Relaxed point defects in CuTiTaO5 (C2/m)

Each is one defect in a periodic cell, named by the atoms that it adds and removes. Nearby atoms may have rearranged, and its site needn't be the most stable one. Unless it was free, the lattice is the bulk crystal's, which may come from another functional.

O in place of one Ti atom (Cu8O41Ta8Ti7, charge -4), loosely relaxed in r2SCAN:
64
Lattice="-0.4494 7.5619 6.5261 0.4494 7.5619 -6.5261 -9.306 5.6714 0.0193" pbc="T T T"
O -4.262 11.257 -5.659
Ti -3.624 9.517 -5.368
O -6.866 13.205 -5.009
O -5.66 9.407 -4.925
Ta -6.24 11.411 -4.797
O -7.971 10.791 -4.742
O -4.827 13.271 -4.121
O -3.074 9.465 -3.633
O -5.717 7.613 -2.857
O -5.881 11.211 -2.876
O -5.774 15.299 -2.834
O -0.713 5.681 -2.134
O -0.861 13.24 -2.145
O -0.775 9.542 -1.948
Ta -2.583 9.468 -1.776
Ta -2.665 13.243 -1.833
O -3.153 11.348 -1.674
Ta -2.467 5.663 -1.583
O -3.038 7.576 -1.606
O -3.084 15.145 -1.524
Cu -8.551 18.874 -1.269
Cu -8.466 11.321 -1.191
Ti -5.256 11.33 -1.207
Ti -5.213 15.146 -1.158
O -4.693 5.672 -1.141
Ti -5.144 7.504 -1.099
Cu -8.465 7.552 -1.088
Cu -8.487 15.216 -1.098
O -4.657 9.476 -0.972
O -4.75 13.234 -1.002
O -6.814 7.544 -0.33
O -6.871 11.347 -0.296
O -6.852 15.115 -0.297
O -2.151 5.59 0.221
O -2.403 13.151 0.237
O -2.385 9.526 0.306
O -2.353 2.002 0.356
O -4.611 7.663 0.861
O -4.556 11.351 0.93
O -4.539 15.113 0.939
Cu -0.732 12.794 0.963
Cu -0.676 2.284 1.118
Cu -0.74 9.58 1.111
Cu -0.678 5.486 1.216
Ti -4.064 9.406 1.181
Ti -4.015 13.225 1.242
O -6.078 9.462 1.602
O -6.105 13.228 1.659
Ta -6.58 7.426 1.79
Ta -6.609 11.301 1.828
Ta -6.638 15.134 1.83
O -8.337 8.006 1.91
O -8.451 15.104 1.963
O -8.406 11.289 2.06
O -3.485 9.399 2.911
O -3.471 13.242 2.882
O -3.933 5.786 2.97
O -6.105 11.272 3.654
O -1.205 9.429 4.603
Ta -3.01 9.467 4.782
O -3.514 11.336 4.861
Ti -5.627 11.41 5.428
O -5.085 9.448 5.596
O -7.353 11.331 6.095

O in place of one Ta atom (Cu8O41Ta7Ti8, charge -3), loosely relaxed in r2SCAN:
64
Lattice="-0.4494 7.5619 6.5261 0.4494 7.5619 -6.5261 -9.306 5.6714 0.0193" pbc="T T T"
O -4.157 11.351 -5.522
Ti -3.658 9.444 -5.306
O -5.745 9.475 -4.849
Ta -6.241 11.361 -4.77
O -8.04 11.407 -4.648
O -3.126 9.401 -3.605
O -5.753 7.57 -2.886
O -5.836 11.375 -2.89
O -5.828 15.078 -2.857
O -1.876 13.062 -2.472
O -0.827 5.638 -1.977
O -0.849 9.628 -1.891
Ta -2.636 5.654 -1.795
Ta -2.66 9.519 -1.715
O -3.143 7.558 -1.584
O -3.333 11.255 -1.58
O -3.318 15.194 -1.587
Ti -5.222 7.551 -1.184
Ti -5.171 11.401 -1.206
Ti -5.154 15.06 -1.18
Cu -8.529 7.423 -1.076
Cu -8.536 11.247 -1.108
Cu -8.54 15.307 -1.084
O -4.702 5.664 -0.866
O -4.775 9.379 -0.859
O -5.005 13.229 -0.764
O -6.871 7.488 -0.291
O -6.893 11.205 -0.293
O -6.907 15.244 -0.265
O -2.401 5.673 0.317
O -2.457 1.918 0.381
O -2.446 9.416 0.366
O -2.428 13.253 0.499
O -4.565 7.541 1.031
O -4.606 11.321 0.958
Cu -0.75 13.298 1.024
O -4.622 15.138 0.971
Cu -0.803 1.872 1.143
Ti -4.026 13.23 1.107
Ti -4.088 9.44 1.222
Cu -0.823 9.445 1.181
Cu -0.833 5.648 1.253
Ti -3.969 5.665 1.272
O -6.1 5.671 1.68
O -6.158 9.409 1.689
Ta -6.688 11.333 1.721
O -6.3 13.237 1.662
Ta -6.749 15.122 1.74
Ta -6.692 7.54 1.796
O -8.497 7.512 1.944
O -8.462 11.259 1.911
O -8.536 15.161 2.019
O -3.198 5.651 2.896
O -3.552 9.509 2.922
O -3.676 13.226 2.941
O -6.195 11.329 3.637
O -0.952 5.86 3.694
O -1.297 9.32 4.665
Ta -3.112 9.381 4.816
O -3.607 11.331 4.952
Cu -9.034 11.449 5.129
Ti -5.718 11.349 5.349
O -5.233 9.511 5.668
O -7.411 11.408 6.16

O in place of one Ta atom (Cu8O41Ta7Ti8, charge -5), loosely relaxed in r2SCAN:
64
Lattice="-0.4494 7.5619 6.5261 0.4494 7.5619 -6.5261 -9.306 5.6714 0.0193" pbc="T T T"
Cu -0.228 8.934 -5.587
O -4.194 11.268 -5.579
Ti -3.642 9.41 -5.351
O -5.784 9.411 -4.884
Ta -6.324 11.28 -4.774
O -8.112 11.297 -4.593
O -3.135 9.362 -3.621
O -5.778 7.544 -2.928
O -5.801 11.333 -2.908
O -5.766 15.028 -2.896
O -0.844 5.669 -1.959
O -0.852 9.465 -1.869
Ta -2.651 5.617 -1.756
Ta -2.672 9.47 -1.737
O -3.241 15.156 -1.652
O -3.186 7.521 -1.587
O -3.271 11.235 -1.595
Cu -8.541 7.438 -1.248
Ti -5.269 7.527 -1.212
Ti -5.131 11.365 -1.223
Ti -5.042 15.008 -1.224
Cu -8.542 11.276 -1.116
Cu -8.525 15.091 -1.103
O -4.764 5.616 -0.942
O -4.78 9.367 -0.914
O -4.814 16.985 -0.882
O -4.932 13.176 -0.774
O -6.913 7.517 -0.317
O -6.89 11.214 -0.319
O -6.878 15.124 -0.313
O -6.906 18.914 -0.346
O -2.454 1.911 0.335
O -2.467 5.624 0.301
O -2.484 9.354 0.369
O -2.387 13.051 0.653
Cu -0.704 13.817 0.823
O -4.588 15.09 0.94
O -4.645 7.519 0.972
O -4.625 11.255 0.955
Ti -4 13.153 1.141
Ti -4.133 5.612 1.156
Cu -0.854 9.312 1.177
Ti -4.122 9.384 1.245
Cu -0.912 5.602 1.337
O -6.239 5.617 1.638
O -6.219 9.38 1.656
Ta -6.726 11.296 1.708
O -6.281 13.181 1.663
Ta -6.742 15.059 1.678
Ta -6.755 7.509 1.786
O -8.503 11.279 1.933
O -8.532 15.044 1.949
O -8.544 7.509 2.024
O -3.295 5.543 2.701
O -3.621 9.434 2.943
O -1.931 5.419 3.049
O -3.729 13.178 2.992
O -6.206 11.247 3.608
O -1.242 9.756 4.314
Ta -2.942 9.355 4.815
O -3.614 11.259 4.948
Ti -5.693 11.246 5.319
Cu -8.782 12.44 5.725
O -1.042 7.664 5.905

O in place of one Ta atom (Cu8O41Ta7Ti8, charge -4, atomic moments summing to 1 μB), loosely relaxed in r2SCAN:
64
Lattice="-0.4494 7.5619 6.5261 0.4494 7.5619 -6.5261 -9.306 5.6714 0.0193" pbc="T T T"
Cu -0.246 8.987 -5.579
O -4.179 11.271 -5.559
Ti -3.636 9.404 -5.344
O -5.761 9.407 -4.872
Ta -6.301 11.27 -4.762
O -8.099 11.28 -4.594
O -3.119 9.356 -3.622
O -5.786 7.531 -2.919
O -5.798 11.329 -2.898
O -5.77 15.025 -2.898
O -0.85 5.658 -1.952
O -0.847 9.473 -1.861
Ta -2.662 5.619 -1.769
Ta -2.661 9.458 -1.735
O -3.19 7.515 -1.594
O -3.271 11.23 -1.596
O -3.243 15.149 -1.64
Cu -8.564 7.399 -1.247
Ti -5.268 7.524 -1.215
Ti -5.12 11.363 -1.215
Ti -5.056 15.007 -1.224
Cu -8.544 11.273 -1.128
Cu -8.52 15.104 -1.098
O -4.762 5.612 -0.941
O -4.787 9.364 -0.912
O -4.807 16.983 -0.886
O -4.928 13.177 -0.774
O -6.929 7.481 -0.331
O -6.903 11.217 -0.319
O -6.874 15.13 -0.308
O -6.883 18.875 -0.338
O -2.457 1.907 0.327
O -2.474 5.63 0.298
O -2.487 9.347 0.373
O -2.387 13.1 0.635
Cu -0.689 13.796 0.825
O -4.628 11.259 0.948
O -4.586 15.086 0.946
O -4.653 7.514 0.96
Ti -4.006 13.162 1.131
Ti -4.136 5.612 1.157
Cu -0.858 9.322 1.181
Ti -4.128 9.384 1.233
Cu -0.923 5.652 1.316
O -6.219 5.607 1.637
O -6.231 9.38 1.642
Ta -6.738 11.299 1.695
O -6.285 13.178 1.658
Ta -6.742 15.056 1.677
Ta -6.745 7.503 1.781
O -8.519 11.29 1.944
O -8.533 15.057 1.947
O -8.534 7.493 2.003
O -3.282 5.611 2.714
O -3.643 9.437 2.936
O -1.913 5.567 3.016
O -3.733 13.176 2.975
O -6.212 11.249 3.599
O -1.264 9.69 4.352
Ta -3 9.359 4.805
O -3.626 11.27 4.939
Ti -5.686 11.244 5.301
Cu -8.747 12.393 5.734
O -0.992 7.614 5.997

Cu in place of one O atom (Cu9O39Ta8Ti8, charge +1), loosely relaxed in r2SCAN:
64
Lattice="-0.4494 7.5619 6.5261 0.4494 7.5619 -6.5261 -9.306 5.6714 0.0193" pbc="T T T"
O -4.155 11.335 -5.584
Ti -3.625 9.439 -5.329
O -5.738 9.444 -4.913
Ta -6.281 11.328 -4.779
O -8.082 11.332 -4.583
O -3.127 9.463 -3.614
O -5.743 7.548 -2.908
O -5.767 11.332 -2.904
O -5.707 15.104 -2.909
O -0.828 5.634 -1.919
O -0.812 9.464 -1.941
Ta -2.625 5.647 -1.772
Ta -2.6 9.454 -1.754
Ta -2.411 13.212 -1.724
O -3.128 7.554 -1.614
O -3.077 11.388 -1.616
O -3.014 15.047 -1.596
Ti -5.23 7.556 -1.196
Ti -5.245 11.353 -1.196
Ti -5.228 15.084 -1.186
Cu -8.502 7.604 -1.117
Cu -8.516 11.292 -1.134
Cu -8.508 15.164 -1.134
O -4.733 5.652 -0.941
O -4.706 9.462 -0.939
O -4.753 13.215 -0.916
Cu -8.804 18.848 -0.898
O -6.861 7.559 -0.317
O -6.893 11.327 -0.306
O -6.867 15.113 -0.335
O -6.93 18.882 -0.335
O -2.434 1.884 0.341
O -2.463 5.639 0.312
O -2.443 9.467 0.333
O -2.432 13.186 0.296
O -4.59 15.102 0.944
Cu -0.769 5.588 0.995
O -4.575 7.542 0.955
O -4.623 11.33 0.971
Cu -0.795 1.89 1.145
Cu -0.803 9.449 1.126
Cu -0.832 13.194 1.14
Ti -4.063 5.658 1.238
Ti -4.072 9.431 1.205
Ti -4.113 13.215 1.183
O -6.157 5.651 1.625
O -6.191 9.445 1.621
O -6.191 13.209 1.623
Ta -6.71 7.543 1.767
Ta -6.712 11.319 1.775
Ta -6.72 15.119 1.758
O -8.506 15.101 1.941
O -8.497 7.544 1.966
O -8.567 11.294 2.06
O -3.566 9.407 2.917
O -3.538 13.228 2.87
O -3.433 5.656 2.951
Cu -0.574 5.615 3.457
O -6.216 11.324 3.617
O -1.254 9.511 4.596
Ta -3.041 9.439 4.779
O -3.604 11.323 4.894
Ti -5.726 11.324 5.361
O -5.153 9.421 5.591

Cu in place of one O atom (Cu9O39Ta8Ti8, charge +3), loosely relaxed in r2SCAN:
64
Lattice="-0.4494 7.5619 6.5261 0.4494 7.5619 -6.5261 -9.306 5.6714 0.0193" pbc="T T T"
O -2.043 9.352 -6.238
O -4.204 11.274 -5.569
Ti -3.658 9.367 -5.366
Ta -6.392 11.197 -4.755
O -5.841 13.166 -4.806
O -8.167 11.132 -4.568
O -3.158 9.343 -3.651
O -5.76 7.421 -2.904
O -5.839 11.261 -2.908
O -5.848 15.074 -2.899
O -0.809 13.312 -2.017
Ta -2.777 5.614 -1.921
O -0.875 9.274 -1.923
Ta -2.585 13.203 -1.888
Ta -2.683 9.423 -1.808
O -3.162 11.309 -1.707
O -3.213 15.062 -1.713
O -3.233 7.505 -1.606
O -1.058 5.843 -1.286
Ti -5.279 7.551 -1.171
Ti -5.284 11.308 -1.214
Cu -8.543 14.952 -1.158
Ti -5.295 15.058 -1.209
Cu -8.533 7.308 -1.137
O -4.769 9.403 -0.959
O -4.757 13.178 -0.97
Cu -8.597 11.376 -0.872
O -4.781 16.954 -0.948
O -4.564 5.606 -0.825
O -6.909 7.4 -0.301
Cu -0.74 7.553 -0.268
O -6.887 11.301 -0.279
O -6.934 15.014 -0.298
O -6.903 18.931 -0.311
O -2.448 13.186 0.177
O -2.477 9.375 0.303
O -4.556 11.287 0.898
O -4.638 15.054 0.919
O -4.653 7.509 0.952
Cu -0.852 13.099 1.038
Cu -0.88 1.793 1.122
Ti -4.053 13.155 1.057
Ti -4.118 9.42 1.202
Cu -0.883 9.501 1.185
Ti -4.463 5.61 1.272
O -6.238 9.424 1.624
O -6.092 13.159 1.611
O -6.247 16.908 1.614
Ta -6.839 7.569 1.774
Ta -6.759 11.303 1.795
Ta -6.707 15.019 1.762
O -8.609 7.562 1.972
O -8.577 14.992 2.046
O -8.555 11.361 2.091
Cu -8.96 13.141 2.071
O -3.473 5.618 2.725
O -3.312 13.181 2.768
O -3.586 9.469 2.891
O -6.136 11.356 3.632
O -1.269 9.273 4.534
Ta -3.047 9.366 4.751
O -3.554 11.298 4.961
Ti -5.712 11.241 5.364
Cu -8.971 11.465 5.359

Cu in place of one Ti atom (Cu9O40Ta8Ti7, charge -3), loosely relaxed in r2SCAN:
64
Lattice="-0.4494 7.5619 6.5261 0.4494 7.5619 -6.5261 -9.306 5.6714 0.0193" pbc="T T T"
O -4.221 11.318 -5.617
Ti -3.649 9.513 -5.351
O -5.711 9.425 -4.925
O -6.154 13.232 -4.842
Ta -6.247 11.343 -4.748
O -8.031 11.066 -4.565
O -3.119 9.506 -3.613
O -3.234 13.235 -3.443
O -5.795 7.632 -2.874
O -5.727 11.301 -2.879
O -5.737 15.163 -2.885
O -0.745 5.676 -2.173
O -0.79 13.235 -2.013
O -0.815 9.451 -1.93
Ta -2.62 9.451 -1.755
Ta -2.607 13.228 -1.775
Ta -2.51 5.677 -1.721
O -3.147 7.563 -1.652
O -3.125 11.316 -1.51
O -3.121 15.146 -1.504
Cu -8.487 11.334 -1.227
Ti -5.21 15.126 -1.169
O -4.79 5.678 -1.137
Ti -5.234 7.511 -1.135
Cu -8.542 7.588 -1.13
Ti -5.231 11.345 -1.15
Cu -8.516 15.128 -1.102
Cu -8.535 18.891 -1.126
O -4.717 9.451 -0.926
O -4.735 13.234 -0.914
O -6.914 7.574 -0.331
O -6.893 11.353 -0.318
O -6.867 15.114 -0.321
O -6.904 18.892 -0.328
O -2.161 5.711 0.142
O -2.429 1.973 0.332
O -2.438 9.381 0.34
O -2.414 13.207 0.394
O -4.682 7.579 0.908
O -4.601 11.337 0.95
O -4.592 15.125 0.96
Cu -0.795 2.111 1.124
Cu -0.794 9.414 1.124
Cu -0.776 13.028 1.149
Cu -3.731 5.621 1.238
Cu -0.699 5.685 1.167
Ti -4.115 9.37 1.169
Ti -4.051 13.23 1.213
O -6.172 9.47 1.596
O -6.17 13.236 1.66
Ta -6.713 7.556 1.768
Ta -6.663 11.343 1.821
Ta -6.684 15.123 1.797
O -8.491 15.096 1.935
O -8.505 7.814 1.954
O -8.454 11.358 2.048
O -3.597 9.408 2.915
O -3.567 13.231 2.9
O -6.172 11.26 3.654
O -1.276 9.461 4.552
Ta -3.076 9.458 4.761
O -3.572 11.352 4.898
Ti -5.673 11.398 5.411
O -5.157 9.451 5.598

Cu in place of one Ta atom (Cu9O40Ta7Ti8, charge -4), loosely relaxed in r2SCAN:
64
Lattice="-0.4494 7.5619 6.5261 0.4494 7.5619 -6.5261 -9.306 5.6714 0.0193" pbc="T T T"
O -4.164 11.329 -5.576
Ti -3.633 9.453 -5.309
O -5.689 9.467 -4.837
Ta -6.235 11.344 -4.808
O -8.036 11.294 -4.701
O -3.084 9.419 -3.606
O -5.732 7.59 -2.905
O -5.793 11.418 -2.926
O -5.753 15.061 -2.893
O -0.784 5.606 -1.916
O -0.811 9.599 -1.868
Cu -1.97 13.679 -1.936
Ta -2.579 5.664 -1.663
Ta -2.62 9.551 -1.717
O -3.229 11.329 -1.596
O -3.09 7.577 -1.54
O -3.176 15.121 -1.507
Cu -8.48 18.54 -1.391
Ti -5.097 11.44 -1.251
Ti -5.202 7.566 -1.191
Cu -8.448 11.167 -1.185
Ti -5.125 15.054 -1.186
Cu -8.522 7.663 -1.1
Cu -8.492 15.528 -1.097
O -4.746 5.667 -0.981
O -4.716 9.429 -0.909
O -4.977 13.24 -0.746
O -6.906 18.821 -0.375
O -6.87 7.602 -0.332
O -6.827 11.202 -0.349
O -6.852 15.281 -0.292
O -2.432 1.933 0.37
O -2.37 5.626 0.395
O -2.437 9.487 0.382
O -2.452 13.185 0.5
Cu -0.699 13.122 0.83
O -4.612 7.578 0.941
O -4.593 11.33 0.985
O -4.595 15.134 0.996
Cu -0.794 1.988 1.157
Ti -4.104 9.466 1.198
Cu -0.803 9.643 1.163
Ti -4.016 13.214 1.214
Ti -4.041 5.665 1.277
O -6.221 5.672 1.544
O -6.341 13.238 1.646
O -6.181 9.437 1.667
O -8.565 11.268 1.741
Ta -6.79 11.335 1.663
Ta -6.719 15.136 1.731
Ta -6.682 7.56 1.774
O -8.486 7.58 1.95
Cu -1.188 5.36 2.016
O -8.508 15.263 1.987
O -3.684 5.748 2.917
O -3.577 9.428 2.923
O -3.615 13.246 3.015
O -6.253 11.313 3.59
O -0.959 5.189 3.918
O -1.278 9.471 4.629
Ta -3.092 9.393 4.797
O -3.593 11.324 4.933
Ti -5.7 11.341 5.284
O -5.158 9.464 5.606

Cu in place of one Ta atom (Cu9O40Ta7Ti8, charge -3, atomic moments summing to 1 μB), loosely relaxed in r2SCAN:
64
Lattice="-0.4494 7.5619 6.5261 0.4494 7.5619 -6.5261 -9.306 5.6714 0.0193" pbc="T T T"
O -4.069 11.35 -5.556
Ti -3.622 9.462 -5.339
O -5.689 9.487 -4.865
Ta -6.178 11.374 -4.785
O -7.984 11.419 -4.686
O -3.088 9.448 -3.639
O -5.774 7.604 -2.928
O -5.811 11.386 -2.89
O -5.768 15.105 -2.906
O -0.779 5.677 -2.133
O -0.554 12.662 -2.139
O -0.854 9.606 -1.889
Ta -2.563 5.687 -1.788
Ta -2.659 9.564 -1.745
O -3.126 7.597 -1.641
O -3.295 11.354 -1.622
O -3.226 15.098 -1.577
Cu -2.059 13.531 -1.493
Cu -8.49 11.282 -1.281
Ti -5.211 7.548 -1.23
Ti -5.153 11.419 -1.211
Ti -5.178 15.082 -1.2
Cu -8.384 18.557 -1.168
Cu -8.522 7.483 -1.132
Cu -8.535 15.458 -1.109
O -4.748 5.671 -1.04
O -4.759 9.426 -0.915
O -5.018 13.248 -0.776
O -6.87 7.508 -0.341
O -6.942 11.238 -0.319
O -6.888 15.301 -0.317
O -2.395 5.675 0.164
O -2.42 1.87 0.332
O -2.477 9.509 0.351
O -2.448 13.231 0.473
O -4.581 7.575 0.93
O -4.662 11.34 0.952
Cu -0.744 13.262 1.047
O -4.635 15.133 0.962
Cu -0.778 1.773 1.109
Cu -0.838 9.629 1.13
Ti -3.909 5.687 1.206
Ti -4.131 9.468 1.182
Ti -4.08 13.226 1.155
O -6.044 5.679 1.649
O -6.241 9.435 1.624
O -6.407 13.238 1.623
Ta -6.673 7.536 1.745
Ta -6.866 11.336 1.669
Ta -6.747 15.155 1.715
O -8.474 7.432 1.914
O -8.539 15.288 1.948
O -8.647 11.27 1.964
Cu -1.103 5.546 2.558
O -3.031 5.747 2.688
O -3.599 9.431 2.895
O -3.724 13.241 2.925
O -6.232 11.303 3.558
O -1.283 9.327 4.589
Ta -3.097 9.364 4.767
O -3.557 11.322 4.863
Ti -5.637 11.361 5.234
O -5.149 9.477 5.595
O -7.238 11.34 6.195

Ti in place of one O atom (Cu8O39Ta8Ti9, charge +2), loosely relaxed in r2SCAN:
64
Lattice="-0.4494 7.5619 6.5261 0.4494 7.5619 -6.5261 -9.306 5.6714 0.0193" pbc="T T T"
O -2.022 9.449 -6.16
O -4.162 11.355 -5.592
Ti -3.663 9.452 -5.346
O -5.76 9.464 -4.88
Ta -6.335 11.334 -4.837
O -8.121 11.317 -4.66
O -3.185 9.472 -3.59
O -5.768 7.561 -2.868
O -5.849 11.377 -2.914
O -5.664 15.081 -2.89
O -0.814 10.049 -2.217
O -0.828 5.575 -1.913
Ta -2.619 5.666 -1.761
Ta -2.636 9.547 -1.783
Ta -2.35 13.212 -1.695
O -3.029 7.62 -1.591
O -3.211 11.436 -1.611
O -2.908 15.033 -1.586
Ti -5.219 7.584 -1.17
Ti -5.305 11.384 -1.228
Cu -8.951 18.561 -1.224
Cu -8.476 7.84 -1.055
Cu -8.543 11.1 -1.086
Ti -5.309 15.095 -1.106
O -4.661 9.478 -0.963
Cu -8.606 15.779 -1.022
O -4.719 5.704 -0.921
O -4.912 13.233 -0.852
O -6.959 18.842 -0.388
O -6.85 7.658 -0.252
O -6.957 15.243 -0.322
O -6.93 11.217 -0.249
O -2.428 5.623 0.335
O -2.397 9.56 0.274
O -2.52 13.143 0.306
Cu -0.783 2.459 0.978
Cu -0.783 5.018 1.032
O -4.555 7.552 1.02
O -4.647 11.34 1.022
Cu -0.841 13.081 1
O -4.665 15.107 0.96
Cu -0.804 9.628 1.124
Ti -4.013 9.47 1.228
Ti -4.158 13.216 1.206
Ti -3.992 5.644 1.258
O -6.204 5.677 1.613
O -6.326 13.203 1.628
O -6.053 9.438 1.679
Ta -6.594 7.563 1.81
Ta -6.7 11.285 1.79
Ta -6.755 15.139 1.8
O -8.541 15.202 1.977
O -8.464 7.937 2.189
O -8.519 10.782 2.232
O -3.457 9.418 2.913
O -3.604 13.272 2.904
O -3.265 5.616 2.956
Ti -9.389 9.279 3.139
O -6.172 11.363 3.619
O -1.239 9.63 4.7
Ta -3.029 9.452 4.812
O -3.613 11.335 4.908
Ti -5.725 11.349 5.368
O -5.156 9.42 5.591

Ti in place of one O atom (Cu8O39Ta8Ti9, charge +4), loosely relaxed in r2SCAN:
64
Lattice="-0.4494 7.5619 6.5261 0.4494 7.5619 -6.5261 -9.306 5.6714 0.0193" pbc="T T T"
O -4.104 11.372 -5.515
Ti -3.623 9.458 -5.332
O -5.718 9.45 -4.906
O -8.1 11.173 -4.797
Ta -6.317 11.317 -4.802
O -5.738 13.237 -4.781
O -3.19 9.38 -3.593
O -5.776 7.528 -2.858
O -5.984 11.27 -2.863
O -5.735 15.212 -2.873
O -0.873 10.075 -2.278
O -0.79 5.715 -1.959
Ta -2.657 9.53 -1.777
Ta -2.562 5.73 -1.735
O -3.371 11.337 -1.688
Ta -3.059 13.291 -1.673
O -3.069 7.625 -1.556
O -3.116 15.179 -1.615
Ti -5.25 7.553 -1.162
Ti -5.408 11.229 -1.206
Cu -8.173 17.968 -1.228
Cu -8.467 7.682 -1.089
Cu -8.538 11.267 -1.107
O -4.872 13.267 -1.084
Ti -5.374 15.285 -1.102
Cu -8.686 15.645 -0.993
O -4.738 9.427 -0.923
O -4.661 5.724 -0.846
O -6.988 15.19 -0.3
O -6.871 7.583 -0.227
O -6.979 11.278 -0.206
O -2.492 13.13 0.196
O -2.364 5.633 0.349
O -2.413 9.6 0.266
O -2.418 1.936 0.361
Cu -0.799 12.906 0.836
O -4.631 15.097 0.888
Cu -0.702 2.18 1.025
O -4.666 11.377 0.972
Cu -0.707 5.269 1.068
O -4.577 7.559 1.073
Cu -0.822 9.667 1.144
Ti -4.025 9.49 1.236
Ti -3.961 5.645 1.255
Ti -4.135 13.238 1.27
O -6.237 13.22 1.614
O -6.068 9.473 1.666
Ta -6.581 7.555 1.805
Ta -6.7 11.302 1.83
Ta -6.76 15.139 1.811
O -8.543 15.191 1.982
O -8.479 7.97 2.19
O -8.56 10.805 2.237
O -3.465 9.509 2.907
O -3.547 13.296 2.908
O -3.261 5.641 2.951
Ti -9.416 9.279 3.184
O -6.168 11.413 3.633
O -1.218 9.561 4.648
Ta -3.001 9.53 4.8
O -3.568 11.397 4.913
Ti -5.645 11.426 5.38
O -5.178 9.52 5.637
O -7.271 11.425 6.196

Ti in place of one O atom (Cu8O39Ta8Ti9, charge +6), loosely relaxed in r2SCAN:
64
Lattice="-0.4494 7.5619 6.5261 0.4494 7.5619 -6.5261 -9.306 5.6714 0.0193" pbc="T T T"
O -4.131 11.396 -5.505
Ti -3.688 9.469 -5.33
O -5.734 9.491 -4.862
O -8.115 11.304 -4.777
Ta -6.294 11.38 -4.739
O -5.648 13.293 -4.615
O -3.094 9.425 -3.62
Ti -8.381 16.309 -3.34
O -5.693 7.534 -2.853
O -6.512 15.609 -2.9
O -6.01 11.222 -2.832
O -0.669 10.039 -2.303
O -0.76 5.644 -1.996
Ta -2.568 9.578 -1.816
Ta -2.519 5.71 -1.743
O -3.317 11.388 -1.708
Ta -3.149 13.344 -1.722
O -2.987 7.659 -1.562
Cu -8.444 7.636 -1.172
Ti -5.109 7.578 -1.192
Ti -5.408 11.241 -1.183
O -4.992 13.303 -1.236
Ti -5.514 15.385 -1.24
Cu -8.532 11.19 -1.091
O -4.639 9.457 -0.935
Cu -8.754 15.411 -0.907
O -4.609 5.745 -0.822
O -6.819 7.594 -0.274
O -6.876 18.952 -0.291
O -6.977 11.213 -0.183
O -7.051 15.261 -0.244
Cu -8.398 17.717 -0.195
O -2.535 13.331 0.136
O -2.306 9.693 0.21
O -2.54 1.867 0.282
O -2.252 5.564 0.351
O -4.723 15.136 0.84
Cu -0.802 2.029 0.854
O -4.506 7.569 1.049
O -4.654 11.432 0.95
Cu -0.913 13.2 0.995
Cu -0.637 5.083 1.189
Ti -3.841 5.636 1.238
Ti -3.932 9.549 1.175
Cu -0.774 9.811 1.189
Ti -4.169 13.313 1.276
Ta -6.488 7.572 1.636
O -6.271 13.22 1.616
O -8.518 7.654 1.748
O -5.929 9.472 1.678
Ta -6.66 11.276 1.833
Ta -6.753 15.155 1.851
O -8.53 15.285 2.077
O -8.456 10.419 2.327
O -3.354 9.576 2.823
O -3.187 5.702 2.944
O -3.535 13.353 2.892
O -6.199 11.446 3.638
O -3.913 7.693 4.718
O -1.262 9.448 4.687
Ta -3.05 9.535 4.748
O -3.589 11.393 4.88
Ti -5.72 11.471 5.396
O -5.321 9.556 5.594

Ti in place of one O atom (Cu8O39Ta8Ti9, charge +3, atomic moments summing to 0.8 μB), loosely relaxed in r2SCAN:
64
Lattice="-0.4494 7.5619 6.5261 0.4494 7.5619 -6.5261 -9.306 5.6714 0.0193" pbc="T T T"
O -4.162 11.353 -5.578
Ti -3.635 9.453 -5.338
O -5.717 9.452 -4.892
Ta -6.32 11.324 -4.823
O -8.102 11.248 -4.621
O -3.141 9.442 -3.596
Ti -9.011 16.903 -3.301
O -5.75 7.537 -2.877
O -5.825 11.347 -2.911
O -5.71 15.131 -2.899
O -0.785 9.98 -2.182
O -0.824 5.6 -1.918
Ta -2.622 9.504 -1.768
Ta -2.611 5.667 -1.749
Ta -2.585 13.23 -1.675
O -3.054 7.601 -1.571
O -3.212 11.37 -1.622
O -2.987 15.093 -1.586
Ti -5.23 7.565 -1.172
Ti -5.289 11.344 -1.23
Cu -8.95 18.492 -1.16
Cu -8.468 7.754 -1.114
Cu -8.527 11.202 -1.111
Ti -5.282 15.145 -1.13
O -4.673 9.459 -0.956
O -4.687 13.249 -0.978
Cu -8.616 15.691 -0.957
O -4.721 5.688 -0.887
O -6.969 18.841 -0.372
O -6.862 7.624 -0.271
O -6.912 11.287 -0.28
O -6.924 15.193 -0.331
O -2.396 9.543 0.285
O -2.426 1.936 0.362
O -2.426 5.626 0.354
O -2.481 13.168 0.353
O -4.626 15.111 0.925
Cu -0.715 2.201 1.016
O -4.592 7.548 1.022
O -4.654 11.353 0.998
Cu -0.749 5.302 1.055
Cu -0.823 13.047 1.062
Ti -4.022 5.644 1.241
Ti -4.026 9.469 1.22
Cu -0.812 9.649 1.158
Ti -4.125 13.229 1.228
O -6.235 5.677 1.635
O -6.287 13.213 1.6
O -6.065 9.452 1.651
Ta -6.636 7.571 1.793
Ta -6.705 11.296 1.78
Ta -6.738 15.136 1.794
O -8.525 15.222 1.97
O -8.503 7.978 2.117
O -8.545 10.806 2.145
O -3.475 9.438 2.903
O -3.609 13.281 2.92
O -3.336 5.631 2.96
O -6.216 11.364 3.617
O -1.238 9.615 4.654
Ta -3.025 9.491 4.793
O -3.629 11.349 4.903
Ti -5.752 11.357 5.372
O -5.161 9.444 5.605
